Relaxed point defects in Sr3Ti2O7 (I4/mmm)

Each is one defect in a periodic cell, named by the atoms that it adds and removes. Nearby atoms may have rearranged, and its site needn't be the most stable one. Unless it was free, the lattice is the bulk crystal's, which may come from another functional.

One Ti vacancy (O63Sr27Ti17, charge -4), relaxed in r2SCAN:
107
Lattice="11.7069 0 0 0 11.7069 0 5.8534 5.8534 10.1716" pbc="T T T"
Sr 5.852 1.939 0.026
Sr 1.935 5.855 0.026
Sr 5.851 5.854 0.039
Sr 9.766 5.855 0.026
Sr 5.851 9.77 0.026
Sr 1.828 1.831 0.111
Sr 9.873 1.831 0.111
Sr 1.827 9.877 0.111
Sr 9.873 9.877 0.111
O 11.704 2.074 1.911
O 5.851 3.911 1.919
O 3.909 5.854 1.92
O 7.793 5.853 1.919
O 11.703 5.853 1.928
O 5.85 7.795 1.919
O 11.703 9.632 1.913
O 2.072 11.707 1.911
O 5.851 11.706 1.929
O 9.63 11.706 1.912
O 3.928 1.966 1.965
O 7.773 1.965 1.968
O 1.964 3.93 1.965
Ti 3.884 3.885 2.005
Ti 7.817 3.885 2.007
O 9.738 3.929 1.967
Ti 11.704 3.876 2.009
O 1.963 7.776 1.967
Ti 3.883 7.819 2.006
Ti 7.816 7.818 2.007
O 9.737 7.775 1.967
Ti 11.702 7.83 2.011
O 3.927 9.741 1.966
O 7.773 9.74 1.967
Ti 3.874 11.705 2.01
Ti 7.828 11.704 2.011
Sr 5.851 5.852 3.719
Sr 9.768 5.852 3.74
Sr 13.641 5.853 3.739
Sr 5.85 9.769 3.74
Sr 9.947 9.952 3.707
Sr 13.461 9.952 3.704
Sr 9.95 13.461 3.705
Sr 13.46 13.463 3.704
Sr 5.851 13.644 3.74
O 3.937 3.94 3.933
O 7.764 3.942 3.934
O 3.939 7.766 3.934
O 7.762 7.765 3.934
O 11.706 3.921 3.966
O 11.704 7.786 3.967
O 3.919 11.708 3.967
O 7.783 11.706 3.967
O 11.705 11.706 4.273
O 5.851 5.855 6.129
O 9.777 5.854 6.195
O 13.633 5.855 6.194
O 9.746 9.748 6.246
O 13.663 9.749 6.245
O 5.852 9.781 6.195
O 5.851 13.635 6.194
O 9.746 13.667 6.245
O 13.664 13.666 6.244
Sr 3.894 3.897 6.398
Sr 7.81 3.898 6.398
Sr 11.706 3.898 6.425
Sr 3.894 7.815 6.398
Sr 7.811 7.813 6.398
Sr 11.704 7.812 6.425
Sr 3.895 11.708 6.425
Sr 7.809 11.709 6.424
Sr 11.705 11.71 6.561
O 7.822 5.856 8.136
O 15.59 5.855 8.134
O 5.854 7.824 8.134
O 5.854 15.593 8.134
Ti 5.852 5.856 8.157
Ti 9.75 5.856 8.195
O 11.706 5.856 8.176
Ti 13.661 5.856 8.193
O 9.759 7.801 8.199
O 13.655 7.801 8.198
Ti 9.735 9.74 8.22
Ti 13.675 9.739 8.219
Ti 5.852 9.754 8.194
O 7.799 9.762 8.199
O 15.613 9.762 8.198
O 5.854 11.709 8.177
Ti 5.851 13.665 8.194
O 7.798 13.657 8.198
Ti 9.735 13.679 8.219
Ti 13.674 13.679 8.218
O 15.613 13.657 8.197
O 9.76 15.616 8.198
O 13.655 15.616 8.198
O 11.706 9.743 8.252
O 9.74 11.708 8.252
O 13.673 11.708 8.252
O 11.706 13.675 8.252
O 5.851 5.854 9.962
O 9.781 5.854 10.129
O 13.63 5.854 10.129
O 5.851 9.782 10.129
O 5.852 13.634 10.129
O 9.735 9.738 10.166
O 13.677 9.734 10.166
O 9.733 13.679 10.165
O 13.677 13.679 10.165

One Ti vacancy (O63Sr27Ti17, charge -3, atomic moments summing to 0.8 μB), loosely relaxed in r2SCAN:
107
Lattice="11.7069 0 0 0 11.7069 0 5.8534 5.8534 10.1716" pbc="T T T"
Sr 5.852 1.933 0.021
Sr 1.929 5.856 0.021
Sr 5.851 5.854 0.025
Sr 9.771 5.854 0.021
Sr 5.85 9.775 0.022
Sr 1.823 1.826 0.119
Sr 9.879 1.826 0.12
Sr 1.822 9.882 0.12
Sr 9.878 9.882 0.12
O 5.85 3.914 1.926
O 3.911 5.853 1.928
O 7.789 5.852 1.928
O 11.703 5.852 1.916
O 5.85 7.79 1.928
O 5.85 11.707 1.918
O 3.922 1.966 1.964
O 7.777 1.966 1.965
O 11.704 2.058 1.976
O 1.964 3.924 1.964
Ti 3.889 3.891 1.996
Ti 7.809 3.89 1.996
O 9.736 3.924 1.966
Ti 11.703 3.872 2.01
O 1.963 7.78 1.964
Ti 3.889 7.811 1.997
Ti 7.809 7.811 1.996
O 9.735 7.78 1.964
Ti 11.702 7.832 2.011
O 11.703 9.646 1.977
O 3.922 9.738 1.963
O 7.776 9.738 1.964
O 2.056 11.707 1.974
Ti 3.869 11.704 2.01
Ti 7.83 11.704 2.011
O 9.644 11.706 1.975
Sr 5.851 5.849 3.723
Sr 9.781 5.854 3.741
Sr 13.627 5.852 3.741
Sr 5.848 9.779 3.74
Sr 9.841 9.848 3.698
Sr 13.567 9.849 3.698
Sr 5.851 13.636 3.741
Sr 9.844 13.561 3.699
Sr 13.563 13.563 3.699
O 3.909 3.915 3.936
O 7.791 3.916 3.936
O 3.912 7.789 3.936
O 7.787 7.79 3.936
O 11.703 3.948 3.97
O 11.705 7.76 3.97
O 3.95 11.708 3.969
O 7.751 11.706 3.97
O 11.705 11.704 4.196
O 5.852 5.857 6.128
O 9.773 5.852 6.199
O 13.639 5.855 6.199
O 5.853 9.777 6.199
O 9.774 9.774 6.223
O 13.636 9.773 6.222
O 5.851 13.636 6.199
O 9.771 13.645 6.223
O 13.641 13.643 6.222
Sr 3.902 3.903 6.401
Sr 7.803 3.901 6.402
Sr 11.708 3.899 6.42
Sr 3.898 7.813 6.401
Sr 7.81 7.812 6.401
Sr 11.704 7.809 6.419
Sr 3.892 11.707 6.418
Sr 7.812 11.71 6.418
Sr 11.705 11.713 6.557
O 7.82 5.856 8.136
O 15.595 5.857 8.137
O 5.855 7.822 8.136
O 5.854 15.597 8.137
Ti 5.853 5.858 8.164
Ti 9.749 5.858 8.189
O 11.708 5.855 8.204
Ti 13.664 5.858 8.188
O 9.762 7.806 8.19
O 13.653 7.806 8.189
Ti 9.737 9.742 8.217
Ti 13.674 9.742 8.216
Ti 5.852 9.753 8.188
O 7.803 9.764 8.19
O 11.707 9.756 8.24
O 15.61 9.764 8.189
O 5.854 11.709 8.202
O 9.754 11.709 8.241
O 13.66 11.709 8.241
Ti 5.852 13.669 8.188
O 7.804 13.655 8.189
Ti 9.737 13.679 8.217
O 11.707 13.664 8.241
Ti 13.673 13.679 8.215
O 15.61 13.655 8.188
O 9.761 15.613 8.188
O 13.654 15.613 8.189
O 5.852 5.854 9.974
O 9.748 5.854 10.137
O 13.665 5.854 10.138
O 5.851 9.747 10.138
O 5.851 13.666 10.137
O 9.74 9.742 10.163
O 13.672 9.74 10.162
O 9.739 13.672 10.162
O 13.67 13.673 10.162

One interstitial O atom (O64Sr27Ti18, charge -1, atomic moments summing to 0.9 μB), relaxed in r2SCAN:
109
Lattice="11.7069 0 0 0 11.7069 0 5.8534 5.8534 10.1716" pbc="T T T"
O 3.903 0.058 0.007
O 3.902 3.84 0.008
Sr 1.952 5.844 -0.001
Sr 5.855 5.849 0.002
Sr 9.752 5.846 0.013
O 3.855 7.804 0.013
O 11.673 7.802 0.011
Sr 1.952 9.759 -0.001
Sr 5.855 9.757 0.002
Sr 9.751 9.76 0.013
O 5.825 7.802 1.825
O 7.776 1.948 1.929
O 5.848 3.9 1.95
O 9.749 3.858 1.935
O 3.894 5.841 1.944
O 1.95 7.8 1.893
O 3.893 9.763 1.944
O 1.945 11.701 1.948
O 9.749 11.744 1.936
O 3.895 1.949 1.986
O 11.72 1.949 1.951
O 1.945 3.902 1.952
Ti 3.898 3.891 1.964
Ti 7.796 3.892 1.982
Ti 11.707 3.891 1.975
O 7.808 5.844 1.96
O 11.682 5.843 1.954
Ti 3.904 7.801 1.951
Ti 7.792 7.801 2.023
O 9.746 7.803 2.034
Ti 11.703 7.799 1.971
O 7.807 9.76 1.96
O 11.683 9.762 1.95
Ti 3.897 11.711 1.964
O 5.847 11.703 1.952
Ti 7.796 11.708 1.984
Ti 11.707 11.707 1.975
Sr 5.819 5.847 3.739
Sr 13.674 5.848 3.738
Sr 5.82 9.753 3.739
Sr 13.676 9.758 3.738
Sr 5.838 13.659 3.744
Sr 9.757 5.774 3.784
Sr 9.758 9.828 3.785
Sr 9.751 13.654 3.753
Sr 13.662 13.652 3.751
O 3.898 3.899 3.946
O 7.795 3.867 3.936
O 11.703 3.88 3.94
O 3.916 7.802 3.923
O 7.488 7.801 3.885
O 11.983 7.807 3.907
O 3.9 11.707 3.945
O 7.794 11.739 3.936
O 11.702 11.722 3.939
O 9.983 7.801 4.949
O 5.853 5.832 6.229
O 13.689 5.854 6.232
O 5.849 9.774 6.229
O 13.688 9.751 6.233
O 5.838 13.655 6.23
O 13.651 13.657 6.232
O 9.695 5.509 6.301
Sr 7.873 7.803 6.337
O 9.701 10.097 6.301
O 9.757 13.656 6.261
Sr 3.9 3.9 6.419
Sr 7.792 3.865 6.428
Sr 11.707 3.871 6.432
Sr 3.921 7.804 6.414
Sr 11.806 7.805 6.409
Sr 3.893 11.709 6.418
Sr 7.795 11.739 6.428
Sr 11.71 11.738 6.431
Ti 9.761 5.83 8.146
O 9.769 7.803 8.081
Ti 9.76 9.78 8.147
Ti 13.672 5.85 8.189
O 15.617 5.843 8.221
Ti 5.867 5.858 8.175
O 7.803 5.865 8.228
O 11.715 5.855 8.2
O 5.847 7.803 8.199
O 13.698 7.803 8.243
O 7.802 9.742 8.226
Ti 5.867 9.753 8.174
O 11.715 9.754 8.202
Ti 13.672 9.762 8.189
O 15.617 9.765 8.223
O 5.856 11.708 8.225
O 13.666 11.706 8.217
Ti 5.845 13.66 8.185
O 7.79 13.657 8.217
Ti 9.752 13.658 8.227
O 11.712 13.656 8.241
Ti 13.663 13.658 8.212
O 15.612 13.658 8.203
O 5.856 15.605 8.228
O 13.666 15.607 8.214
O 9.762 11.73 8.36
O 9.763 15.582 8.358
Sr 7.811 7.802 10.144
Sr 11.698 7.802 10.148
O 5.852 5.861 10.169
Sr 15.613 7.802 10.168
O 5.855 9.747 10.17
O 13.65 9.768 10.168
O 13.699 13.657 10.163
O 13.649 17.544 10.167

One interstitial Sr atom (O63Sr28Ti18, charge +2), loosely relaxed in r2SCAN:
109
Lattice="11.7069 0 0 0 11.7069 0 5.8534 5.8534 10.1716" pbc="T T T"
O 7.941 7.805 0.086
O 11.57 7.803 0.084
O 7.71 1.951 1.842
O 11.795 1.952 1.843
O 9.754 11.82 1.849
O 9.754 3.788 1.85
O 1.968 3.925 1.921
O 5.833 3.925 1.92
Ti 7.75 3.869 1.916
Ti 11.759 3.87 1.916
O 3.902 5.841 1.883
O 1.941 7.804 1.913
O 5.866 7.804 1.913
O 3.901 9.767 1.885
O 1.969 11.683 1.921
O 5.833 11.682 1.922
Ti 7.751 11.734 1.916
Ti 11.759 11.735 1.915
O 3.898 1.951 1.954
Ti 3.901 3.891 1.999
O 7.84 5.842 1.995
O 11.668 5.842 1.995
Ti 3.905 7.801 1.961
Ti 7.82 7.801 2.011
Ti 11.696 7.803 2.008
O 7.841 9.769 1.997
O 11.668 9.77 1.992
Ti 3.901 11.713 1.998
O 9.757 7.804 2.389
Sr 9.756 5.412 3.603
Sr 9.757 10.195 3.604
Sr 5.844 5.87 3.737
Sr 13.669 5.865 3.735
Sr 5.846 9.735 3.737
Sr 13.666 9.741 3.736
Sr 5.868 13.657 3.739
Sr 9.753 13.656 3.709
Sr 13.641 13.659 3.741
O 7.806 3.813 3.892
O 11.702 3.811 3.892
O 3.903 3.905 3.91
O 3.9 7.805 3.9
O 3.901 11.702 3.909
O 7.806 11.797 3.892
O 11.703 11.799 3.891
O 11.935 7.805 4.048
O 7.589 7.803 4.055
Sr 9.77 7.804 5.062
O 9.751 5.639 6.088
O 9.752 9.967 6.088
O 5.76 5.857 6.25
O 13.753 5.865 6.25
O 13.754 9.747 6.249
O 5.759 9.755 6.249
O 5.855 13.659 6.235
O 9.757 13.658 6.239
O 13.655 13.656 6.236
Sr 3.901 3.915 6.404
Sr 7.818 3.888 6.408
Sr 11.694 3.893 6.407
Sr 3.91 7.806 6.429
Sr 3.901 11.697 6.402
Sr 7.821 11.721 6.406
Sr 11.691 11.715 6.405
Sr 7.365 7.806 6.548
Sr 12.128 7.807 6.536
O 9.753 7.802 7.767
O 7.791 5.888 8.146
Ti 9.754 5.866 8.138
O 11.718 5.89 8.144
O 7.791 9.723 8.145
Ti 9.754 9.741 8.137
O 11.718 9.721 8.146
Ti 5.846 13.658 8.149
Ti 5.824 5.801 8.222
Ti 13.683 5.799 8.221
Ti 5.825 9.806 8.221
Ti 13.684 9.808 8.221
O 5.873 11.724 8.22
O 9.757 11.694 8.222
O 13.641 11.725 8.222
Ti 9.756 13.657 8.186
Ti 13.667 13.658 8.151
O 15.61 13.658 8.186
O 5.874 15.59 8.223
O 9.757 15.619 8.222
O 13.64 15.59 8.22
O 15.607 5.768 8.298
O 5.741 7.803 8.293
O 13.768 7.803 8.287
O 15.608 9.843 8.298
O 7.792 13.657 8.26
O 11.72 13.657 8.259
O 9.756 5.985 10.059
Sr 7.822 7.803 10.142
Sr 11.684 7.804 10.142
O 9.754 9.622 10.059
Sr 15.608 7.803 10.154
O 5.915 9.82 10.157
O 13.596 9.818 10.157
Sr 7.825 11.723 10.155
Sr 11.687 11.723 10.155
Sr 15.608 11.724 10.167
O 9.757 13.659 10.156
Sr 7.824 15.589 10.154
Sr 11.688 15.589 10.155
Sr 15.608 15.59 10.166
O 5.913 17.498 10.157
O 13.594 17.498 10.157

One interstitial Ti atom (O63Sr27Ti19, charge +4), loosely relaxed in r2SCAN:
109
Lattice="11.7069 0 0 0 11.7069 0 5.8534 5.8534 10.1716" pbc="T T T"
Sr 1.959 1.952 0.021
Sr 5.847 1.953 0.02
Sr 1.959 5.885 0.009
Sr 5.845 5.885 0.01
Sr 1.957 9.721 0.008
Sr 5.849 9.72 0.008
O 7.972 7.805 0.086
O 11.539 7.804 0.087
O 9.754 3.767 1.79
O 9.755 11.841 1.793
O 3.9 1.952 1.913
O 7.704 1.951 1.863
O 11.804 1.951 1.862
Ti 7.749 3.864 1.892
Ti 11.76 3.865 1.893
Ti 7.834 7.802 1.932
Ti 11.676 7.803 1.931
Ti 7.751 11.74 1.893
Ti 11.761 11.741 1.893
O 1.972 3.93 1.957
O 5.83 3.93 1.957
O 7.847 5.848 1.971
O 11.661 5.848 1.974
O 3.899 5.862 1.964
O 1.897 7.805 2.006
Ti 3.902 7.801 2.024
O 5.906 7.805 2.005
O 3.9 9.749 1.973
O 7.85 9.763 1.971
O 11.659 9.763 1.97
O 1.974 11.677 1.959
O 5.83 11.677 1.957
Ti 3.902 3.91 2.085
Ti 3.903 11.698 2.085
O 9.755 7.804 2.454
Sr 9.752 5.357 3.54
Sr 9.754 10.249 3.546
Sr 5.893 13.656 3.75
Sr 9.756 13.661 3.702
Sr 5.894 5.86 3.761
Sr 13.618 5.862 3.762
Sr 5.908 9.744 3.762
Sr 13.604 9.741 3.765
Sr 13.615 13.659 3.752
O 7.822 3.826 3.894
O 11.685 3.828 3.894
O 3.903 7.807 3.931
O 7.825 11.786 3.895
O 11.686 11.784 3.895
O 3.901 3.882 3.951
O 3.9 11.724 3.95
O 7.88 7.802 4.115
O 11.629 7.805 4.116
Ti 9.755 7.805 4.643
O 9.758 6.384 5.792
O 9.755 9.224 5.796
O 5.793 9.762 6.249
O 13.718 9.767 6.249
O 5.905 13.662 6.242
O 9.752 13.651 6.225
O 13.608 13.658 6.243
O 5.805 5.845 6.251
O 13.704 5.843 6.25
Sr 3.902 3.934 6.42
Sr 7.776 3.876 6.406
Sr 11.734 3.868 6.408
Sr 3.898 7.797 6.423
Sr 3.904 11.685 6.417
Sr 7.766 11.73 6.409
Sr 11.742 11.732 6.409
Sr 7.617 7.809 6.592
Sr 11.9 7.812 6.594
O 7.834 5.839 8.12
O 11.678 5.838 8.119
O 7.834 9.771 8.12
O 11.676 9.773 8.119
O 9.755 11.669 8.051
Ti 5.837 13.657 8.137
Ti 13.671 13.656 8.139
O 9.756 15.647 8.052
Ti 5.843 5.828 8.185
Ti 13.671 5.828 8.183
Ti 5.845 9.777 8.181
Ti 13.667 9.775 8.181
O 5.855 11.722 8.232
O 13.658 11.72 8.232
Ti 9.754 13.66 8.158
O 15.608 13.658 8.161
O 5.86 15.591 8.231
O 13.653 15.591 8.229
O 15.61 5.819 8.28
Ti 9.756 5.863 8.35
O 5.815 7.803 8.273
O 9.758 7.802 8.258
O 13.699 7.802 8.274
Ti 9.756 9.745 8.349
O 15.608 9.792 8.28
O 7.792 13.657 8.277
O 11.717 13.656 8.279
Sr 15.61 7.8 10.124
O 5.96 9.798 10.146
O 9.756 9.814 10.141
O 13.549 9.796 10.145
Sr 15.609 11.664 10.121
Sr 15.608 15.654 10.112
O 5.962 17.52 10.147
O 9.757 17.498 10.141
O 13.548 17.52 10.147
O 9.756 13.661 10.16

O in place of one Sr atom (O64Sr26Ti18, charge -2), loosely relaxed in r2SCAN:
108
Lattice="11.7069 0 0 0 11.7069 0 5.8534 5.8534 10.1716" pbc="T T T"
O 11.673 0.041 0.001
O 3.907 3.897 0.028
O 7.797 3.905 0.022
O 11.712 3.893 0.035
O 11.698 7.742 0.02
O 3.916 7.793 0.024
O 7.807 7.809 0.022
O 3.917 11.706 0.03
O 7.865 11.695 0.04
O 11.695 9.737 1.872
O 1.956 11.682 1.917
O 5.861 11.701 1.948
Ti 11.716 11.712 1.859
O 3.89 1.941 1.994
O 11.708 1.939 2.014
O 7.813 1.95 1.973
O 1.95 3.888 1.99
Ti 3.902 3.891 1.98
O 5.852 3.885 1.965
Ti 7.796 3.914 1.966
O 9.755 3.913 1.969
Ti 11.707 3.906 2.003
O 3.907 5.847 1.965
O 11.718 5.847 2.004
O 7.798 5.852 1.956
O 1.959 7.8 1.969
Ti 3.927 7.785 1.958
O 5.861 7.811 1.964
Ti 7.824 7.809 1.989
O 9.761 7.782 1.987
Ti 11.711 7.814 1.992
O 3.913 9.748 1.979
O 7.837 9.759 1.998
Ti 3.909 11.695 1.988
Ti 7.815 11.706 2.014
O 9.793 11.712 2.065
Sr 5.859 5.85 3.741
Sr 13.681 5.841 3.752
Sr 9.742 5.858 3.758
Sr 5.876 9.736 3.752
Sr 13.708 9.715 3.78
Sr 13.608 13.597 3.81
Sr 5.854 13.666 3.757
Sr 9.718 13.715 3.806
Sr 9.877 9.869 3.864
O 12.049 11.548 3.88
O 3.922 3.92 3.959
O 7.785 3.931 3.961
O 11.698 3.907 3.974
O 3.915 7.782 3.96
O 7.778 7.761 3.958
O 11.73 7.849 3.963
O 3.912 11.691 3.959
O 7.732 11.716 3.964
O 10.988 11.928 4.84
O 5.869 5.836 6.243
O 13.641 5.857 6.242
O 5.854 9.751 6.238
O 5.863 13.661 6.247
O 9.778 5.854 6.253
O 9.599 9.558 6.281
O 13.816 9.603 6.254
O 13.809 13.794 6.252
O 9.553 13.854 6.284
Sr 3.905 3.883 6.437
Sr 11.706 3.883 6.435
Sr 3.913 7.797 6.442
Sr 7.813 7.798 6.438
Sr 11.707 7.809 6.442
Sr 3.897 11.712 6.433
Sr 7.847 11.711 6.423
Sr 7.793 3.911 6.451
Ti 9.793 9.781 8.119
Ti 13.629 9.786 8.108
Ti 9.789 13.627 8.108
Ti 13.631 13.621 8.108
Ti 9.766 5.849 8.214
Ti 13.666 5.847 8.199
O 15.621 5.848 8.203
Ti 5.855 5.853 8.162
O 7.802 5.852 8.243
O 11.721 5.852 8.247
O 5.859 7.795 8.219
O 11.712 9.692 8.236
Ti 5.862 9.755 8.193
O 5.861 11.695 8.201
O 9.701 11.703 8.232
O 13.721 11.702 8.237
Ti 5.86 13.648 8.21
O 11.709 13.714 8.229
O 9.758 7.782 8.289
O 13.671 7.789 8.27
O 7.794 9.747 8.273
O 15.625 9.747 8.268
O 7.789 13.657 8.291
O 15.624 13.66 8.264
O 5.856 15.612 8.259
O 9.759 15.623 8.288
O 13.668 15.618 8.257
Sr 11.717 11.707 10.097
Sr 7.854 7.845 10.159
Sr 11.716 7.818 10.168
Sr 15.573 7.85 10.16
Sr 7.826 11.699 10.168
Sr 15.596 11.708 10.166
Sr 7.854 15.564 10.162
Sr 11.723 15.581 10.164
Sr 15.575 15.557 10.161

O in place of one Sr atom (O64Sr26Ti18, charge -4), loosely relaxed in r2SCAN:
108
Lattice="11.7069 0 0 0 11.7069 0 5.8534 5.8534 10.1716" pbc="T T T"
Sr 2.015 1.957 0.009
O 7.85 3.891 0.048
O 11.668 3.904 0.034
Sr 9.751 9.729 0.007
O 7.859 11.699 0.025
Sr 9.747 1.968 0.058
O 3.924 3.846 0.071
O 3.89 7.801 0.146
O 3.953 11.739 0.062
O 9.781 7.767 1.811
O 1.969 3.888 1.93
O 7.841 9.733 1.943
O 11.697 9.719 1.899
O 1.977 11.677 1.855
O 5.859 11.697 1.94
O 7.83 1.932 2.017
O 11.725 1.942 1.959
Ti 3.925 3.889 1.961
O 5.861 3.873 1.951
Ti 7.815 3.906 1.997
Ti 11.74 3.911 2.031
O 3.913 5.831 1.996
O 7.835 5.849 1.961
O 11.714 5.851 1.983
Ti 3.926 7.783 1.965
O 5.879 7.796 2.023
Ti 7.827 7.807 1.969
Ti 11.743 7.815 1.992
O 3.91 9.75 2.014
Ti 3.927 11.687 1.966
Ti 7.815 11.687 2.013
O 9.76 11.69 2.03
Ti 11.75 11.697 1.998
O 3.895 1.933 2.056
O 9.778 3.891 2.065
O 1.956 7.804 2.09
Sr 5.847 5.843 3.748
Sr 5.829 9.709 3.738
Sr 5.847 13.665 3.747
Sr 13.738 5.846 3.76
Sr 9.754 5.874 3.772
Sr 13.688 9.781 3.799
O 11.871 11.625 3.829
Sr 13.676 13.611 3.796
O 11.878 3.931 3.944
O 7.882 7.784 3.936
O 11.623 7.838 3.946
Sr 9.851 9.897 3.908
O 7.666 11.606 3.927
Sr 9.832 13.589 3.875
O 3.912 3.925 3.983
O 7.693 3.962 3.951
O 3.948 7.779 4.024
O 3.876 11.668 3.98
O 9.823 12.222 5.91
O 9.838 14.665 5.98
O 5.879 5.876 6.246
O 13.675 5.904 6.244
O 5.829 9.671 6.242
O 5.705 13.599 6.203
O 13.919 13.762 6.243
O 9.78 5.996 6.26
O 9.63 9.45 6.296
O 13.78 9.594 6.263
Sr 7.792 4.018 6.429
Sr 11.834 4.058 6.422
Sr 11.705 7.821 6.448
Sr 7.614 11.48 6.369
Sr 3.886 11.708 6.445
Sr 3.952 3.885 6.451
Sr 3.925 7.781 6.457
Sr 7.798 7.763 6.459
Ti 9.865 13.338 7.301
O 7.926 13.555 7.828
O 11.689 13.653 7.987
Ti 9.783 9.75 8.133
Ti 13.63 9.782 8.124
Ti 13.604 13.626 8.093
Ti 5.872 5.841 8.246
Ti 9.785 5.834 8.208
O 15.63 5.775 8.209
O 11.757 5.904 8.243
Ti 13.694 5.873 8.236
O 5.866 11.675 8.214
O 13.733 11.697 8.237
Ti 5.911 13.63 8.155
O 5.948 15.573 8.207
O 7.803 5.908 8.266
O 5.807 7.779 8.278
O 13.736 7.788 8.301
Ti 5.828 9.715 8.263
O 7.773 9.689 8.281
O 11.741 9.668 8.264
O 15.619 9.762 8.264
O 15.673 13.663 8.349
O 13.655 15.599 8.253
O 9.767 15.727 8.346
O 9.78 7.799 8.38
O 9.727 11.593 8.402
Sr 11.653 11.749 10.034
Sr 7.901 11.727 10.115
O 6.106 13.618 10.121
O 13.531 13.637 10.146
Sr 7.927 15.531 10.111
Sr 11.638 15.511 10.086
Sr 11.715 7.816 10.17
Sr 15.596 11.705 10.157
O 17.502 17.526 10.153

O in place of one Sr atom (O64Sr26Ti18, charge -1, atomic moments summing to 0.9 μB), loosely relaxed in r2SCAN:
108
Lattice="11.7069 0 0 0 11.7069 0 5.8534 5.8534 10.1716" pbc="T T T"
O 11.712 3.841 0.04
O 3.918 3.912 0.017
O 7.797 3.912 0.019
O 3.916 7.789 0.017
O 7.799 7.791 0.019
O 11.708 7.846 0.036
O 3.853 11.709 0.037
O 7.895 11.702 0.042
O 11.683 11.712 0.022
Ti 11.708 11.706 1.831
O 5.861 11.703 1.924
O 3.905 1.948 1.972
O 7.819 1.948 1.969
O 1.957 3.894 1.97
Ti 3.918 3.906 1.954
O 5.859 3.895 1.968
Ti 7.801 3.913 1.952
O 9.763 3.899 1.971
Ti 11.713 3.9 1.997
O 11.712 5.849 1.954
O 3.908 5.85 1.967
O 7.81 5.851 1.968
O 1.957 7.801 1.969
Ti 3.924 7.788 1.95
O 5.861 7.806 1.966
Ti 7.807 7.794 1.955
O 9.763 7.802 1.972
Ti 11.715 7.804 1.993
O 3.906 9.753 1.966
O 7.822 9.755 1.973
O 11.711 9.777 2.042
O 1.931 11.702 2.035
Ti 3.907 11.701 1.988
Ti 7.808 11.706 1.998
O 11.71 1.917 2.073
O 9.804 11.703 2.119
Sr 5.862 5.853 3.733
Sr 13.671 5.843 3.756
Sr 9.753 5.855 3.76
Sr 5.858 9.746 3.758
Sr 9.722 9.722 3.786
Sr 13.729 9.702 3.777
Sr 5.862 13.661 3.759
Sr 9.7 13.699 3.786
Sr 13.716 13.695 3.779
O 3.914 3.905 3.952
O 7.808 3.908 3.951
O 11.706 3.921 3.963
O 3.911 7.794 3.951
O 7.808 7.801 3.952
O 11.715 7.788 3.96
O 3.944 11.705 3.954
O 7.736 11.703 3.957
O 12.008 11.653 4.108
O 11.04 11.76 5.053
O 5.862 5.845 6.226
O 13.801 9.609 6.245
O 13.798 13.791 6.242
O 9.776 5.848 6.261
O 13.642 5.855 6.253
O 9.61 9.587 6.252
O 5.858 9.764 6.253
O 5.853 13.645 6.255
O 9.606 13.836 6.256
Sr 3.901 3.896 6.434
Sr 7.802 3.905 6.436
Sr 11.711 3.901 6.43
Sr 3.909 7.804 6.433
Sr 7.809 7.796 6.435
Sr 11.706 7.804 6.43
Sr 3.904 11.7 6.423
Sr 7.824 11.707 6.415
Ti 5.854 5.851 8.122
Ti 9.8 9.79 8.101
Ti 13.625 9.792 8.095
Ti 9.796 13.624 8.101
Ti 13.623 13.618 8.095
O 7.792 5.851 8.234
Ti 9.759 5.852 8.208
Ti 13.665 5.852 8.197
O 15.626 5.851 8.207
O 5.857 7.788 8.221
O 11.711 9.693 8.225
Ti 5.86 9.754 8.196
O 9.699 11.706 8.215
O 13.723 11.704 8.226
Ti 5.859 13.655 8.198
O 11.709 13.719 8.224
O 5.855 15.619 8.23
O 11.714 5.852 8.278
O 9.755 7.791 8.271
O 13.668 7.791 8.262
O 15.623 9.748 8.262
O 7.798 9.75 8.262
O 5.857 11.702 8.262
O 7.795 13.659 8.264
O 15.62 13.658 8.258
O 9.753 15.621 8.276
O 13.667 15.616 8.26
Sr 15.563 7.859 10.145
Sr 11.715 11.706 10.07
Sr 15.563 15.551 10.145
Sr 11.715 7.824 10.159
Sr 7.861 7.856 10.151
Sr 7.829 11.704 10.159
Sr 15.598 11.705 10.158
Sr 7.859 15.554 10.153
Sr 11.716 15.586 10.158
